Relaxed structures: Aea2 Si2CN4(100) on I4/mmm Sr4P2O(001)

2 cells of Si2CN4(100) on 3 of Sr4P2O(001), with [001] along [010]; the film is strained by +3.2% and −0.8% in the plane and −1.5% along its normal. The learned potential PET-MAD placed the film on the substrate, for up to three pairs of terminations. DFT then relaxed up to 6 Å on each side of the interface, with the rest of the substrate held and the rest of the film rigid, and the same atoms of each slab alone.

The interface (14 C, 56 N, 9 O, 18 P, 28 Si and 36 Sr atoms), relaxed in r2SCAN+rVV10:
161
Lattice="4.796 0 0 0 14.3879 0 0 0 56" pbc="T T F"
Sr 0.003 0.01 7.612
Sr 0.003 4.806 7.612
Sr 0.003 9.601 7.612
P 2.391 2.393 8.178
P 2.391 7.189 8.178
P 2.391 11.985 8.178
O 4.795 -0.001 10.204
O 4.795 4.795 10.204
O 4.795 9.591 10.204
Sr 2.397 0 10.321
Sr 4.793 2.398 10.325
Sr 2.397 4.796 10.321
Sr 4.793 7.194 10.325
Sr 2.397 9.592 10.321
Sr 4.793 11.99 10.325
P 2.398 2.398 12.532
P 2.398 7.194 12.532
P 2.398 11.99 12.532
Sr 0 0 13.168
Sr 0 4.796 13.168
Sr 0 9.592 13.168
Sr 2.398 2.398 15.56
Sr 2.398 7.194 15.56
Sr 2.398 11.99 15.56
P 0 0 16.196
P 0 4.796 16.196
P 0 9.592 16.196
Sr 2.398 0 18.351
Sr 0 2.398 18.351
O 2.398 2.398 18.351
Sr 2.398 4.796 18.351
Sr 0 7.194 18.351
O 2.398 7.194 18.351
Sr 2.398 9.592 18.351
Sr 0 11.99 18.351
O 2.398 11.99 18.351
P 0 0 20.506
P 0 4.796 20.506
P 0 9.592 20.506
Sr 2.398 2.398 21.142
Sr 2.398 7.194 21.142
Sr 2.398 11.99 21.142
Sr 0 0 23.534
Sr 0 4.796 23.534
Sr 0 9.592 23.534
P 2.398 2.398 24.17
P 2.398 7.194 24.17
P 2.398 11.99 24.17
Sr 2.377 0.058 26.283
Sr 2.315 4.81 26.331
Sr 2.426 9.526 26.281
Sr 4.787 11.976 26.339
Sr 4.773 2.399 26.35
Sr 0.012 7.187 26.404
O 0.032 9.616 26.352
O 4.776 14.349 26.367
O 4.704 4.786 26.453
P 2.371 2.269 28.393
P 2.485 7.365 28.396
P 2.331 11.924 28.595
Sr 4.716 0.102 29.064
Sr 4.265 4.691 29.121
Sr 0.12 9.495 29.128
Si 2.971 11.862 30.735
N 4.545 12.426 30.73
N 2.315 5.038 30.889
N 2.945 10.082 31.262
C 2.882 8.94 31.657
N 0.416 0.53 31.814
C 0.549 1.724 31.921
N 0.59 2.944 32.019
Si 1.183 4.52 31.978
Si 3.051 6.105 31.96
Si 0.507 13.127 32.005
N 2.835 7.792 32.103
N 2.162 12.71 32.122
N 4.68 5.699 32.306
N 2.076 5.322 33.476
N 4.582 12.749 33.552
Si 2.9 13.069 33.641
Si 0.501 6.052 33.874
N 2.669 0.355 34.071
C 2.712 1.543 34.258
N 0.459 7.633 34.428
C 0.374 8.849 34.386
N 0.26 10.045 34.374
N 2.711 2.746 34.458
Si 2.901 4.4 34.749
Si 0.502 11.724 34.716
N 4.533 4.904 34.921
N 2.175 12.069 34.879
N 2.163 4.892 36.244
N 4.561 12.086 36.244
Si 0.494 4.497 36.417
Si 2.892 11.691 36.417
N 0.263 2.827 36.758
N 2.661 10.021 36.758
C 0.28 1.632 36.919
C 2.678 8.826 36.919
N 0.254 0.434 37.072
N 2.652 7.628 37.072
Si 2.893 5.956 37.405
Si 0.495 13.15 37.405
N 4.561 5.558 37.578
N 2.163 12.752 37.578
N 2.159 5.559 38.924
N 4.557 12.753 38.924
Si 0.492 5.956 39.1
Si 2.89 13.15 39.1
N 2.658 0.435 39.435
N 0.26 7.629 39.435
C 2.683 1.632 39.593
C 0.285 8.826 39.593
N 2.657 2.829 39.751
N 0.259 10.023 39.751
Si 2.89 4.498 40.084
Si 0.493 11.692 40.084
N 4.559 4.888 40.258
N 2.161 12.082 40.258
N 2.163 4.892 41.607
N 4.561 12.086 41.607
Si 0.494 4.497 41.78
Si 2.892 11.691 41.78
N 0.263 2.827 42.121
N 2.661 10.021 42.121
C 0.28 1.632 42.282
C 2.678 8.826 42.282
N 0.254 0.434 42.435
N 2.652 7.628 42.435
Si 2.893 5.956 42.767
Si 0.495 13.15 42.767
N 4.561 5.558 42.941
N 2.163 12.752 42.941
N 2.159 5.544 44.282
N 4.557 12.738 44.282
Si 0.494 5.941 44.465
Si 2.892 13.135 44.465
N 2.658 0.415 44.842
N 0.26 7.609 44.842
C 2.685 1.617 44.988
C 0.287 8.811 44.988
N 2.661 2.818 45.146
N 0.263 10.012 45.146
Si 2.889 4.488 45.455
Si 0.491 11.682 45.455
N 4.557 4.893 45.629
N 2.159 12.087 45.629
N 2.153 5.003 46.965
N 4.551 12.197 46.965
Si 0.478 4.666 47.235
Si 2.876 11.86 47.235
C 0.301 1.768 47.643
N 0.351 2.959 47.583
C 2.699 8.962 47.643
N 2.749 10.153 47.583
N 0.156 0.548 47.682
Si 3.132 6.178 47.735
N 2.554 7.742 47.682
Si 0.734 13.372 47.735
N 4.57 5.727 48.314
N 2.172 12.921 48.314

The strained slab of Aea2 Si2CN4(100) alone (14 C, 56 N and 28 Si atoms), relaxed in r2SCAN+rVV10:
98
Lattice="4.796 0 0 0 14.3879 0 0 0 30.72" pbc="T T F"
N 2.085 4.761 6.627
N 4.483 11.955 6.627
N 0.113 2.708 7.22
Si 0.654 4.279 7.194
N 2.511 9.902 7.22
Si 3.052 11.473 7.194
C 0.216 1.489 7.304
C 2.614 8.683 7.304
N 0.259 0.297 7.393
N 2.656 7.491 7.393
Si 2.795 5.788 7.73
Si 0.397 12.982 7.73
N 4.47 5.435 7.999
N 2.072 12.629 7.999
N 2.077 5.547 9.332
N 4.475 12.741 9.332
Si 0.409 5.95 9.507
Si 2.807 13.143 9.507
N 2.564 0.421 9.824
N 0.166 7.615 9.824
C 2.591 1.626 9.975
C 0.193 8.82 9.975
N 2.571 2.83 10.12
N 0.172 10.024 10.119
Si 2.806 4.497 10.495
Si 0.408 11.691 10.495
N 4.473 4.893 10.678
N 2.075 12.087 10.678
N 2.078 4.88 12.02
N 4.476 12.074 12.02
Si 0.409 4.486 12.193
Si 2.807 11.68 12.193
N 0.177 2.816 12.534
N 2.575 10.01 12.534
C 0.194 1.62 12.695
C 2.592 8.814 12.695
N 0.169 0.423 12.848
N 2.567 7.617 12.848
Si 2.807 5.945 13.181
Si 0.409 13.139 13.181
N 4.476 5.547 13.354
N 2.078 12.741 13.354
N 2.073 5.548 14.7
N 4.471 12.742 14.7
Si 0.406 5.945 14.876
Si 2.804 13.139 14.876
N 2.572 0.424 15.211
N 0.174 7.618 15.211
C 2.597 1.62 15.369
C 0.199 8.814 15.369
N 2.571 2.817 15.527
N 0.173 10.011 15.527
Si 2.805 4.486 15.86
Si 0.407 11.68 15.86
N 4.473 4.877 16.034
N 2.075 12.071 16.034
N 2.078 4.88 17.382
N 4.476 12.074 17.382
Si 0.409 4.486 17.555
Si 2.807 11.68 17.555
N 0.177 2.816 17.897
N 2.575 10.01 17.897
C 0.194 1.62 18.058
C 2.592 8.814 18.058
N 0.169 0.423 18.211
N 2.567 7.617 18.211
Si 2.807 5.945 18.543
Si 0.409 13.139 18.543
N 4.476 5.547 18.717
N 2.078 12.741 18.717
N 2.073 5.533 20.058
N 4.471 12.727 20.058
Si 0.408 5.93 20.241
Si 2.806 13.124 20.241
N 2.572 0.403 20.618
N 0.174 7.597 20.618
C 2.6 1.605 20.764
C 0.202 8.799 20.764
N 2.575 2.807 20.922
N 0.177 10.001 20.922
Si 2.804 4.477 21.23
Si 0.406 11.671 21.23
N 4.471 4.882 21.405
N 2.073 12.076 21.405
N 2.067 4.992 22.74
N 4.465 12.185 22.74
Si 0.392 4.655 23.011
Si 2.79 11.849 23.011
C 0.215 1.757 23.419
N 0.266 2.948 23.358
C 2.614 8.95 23.419
N 2.664 10.142 23.358
N 0.07 0.537 23.458
Si 3.047 6.166 23.511
N 2.468 7.731 23.458
Si 0.649 13.36 23.511
N 4.484 5.716 24.09
N 2.086 12.909 24.09
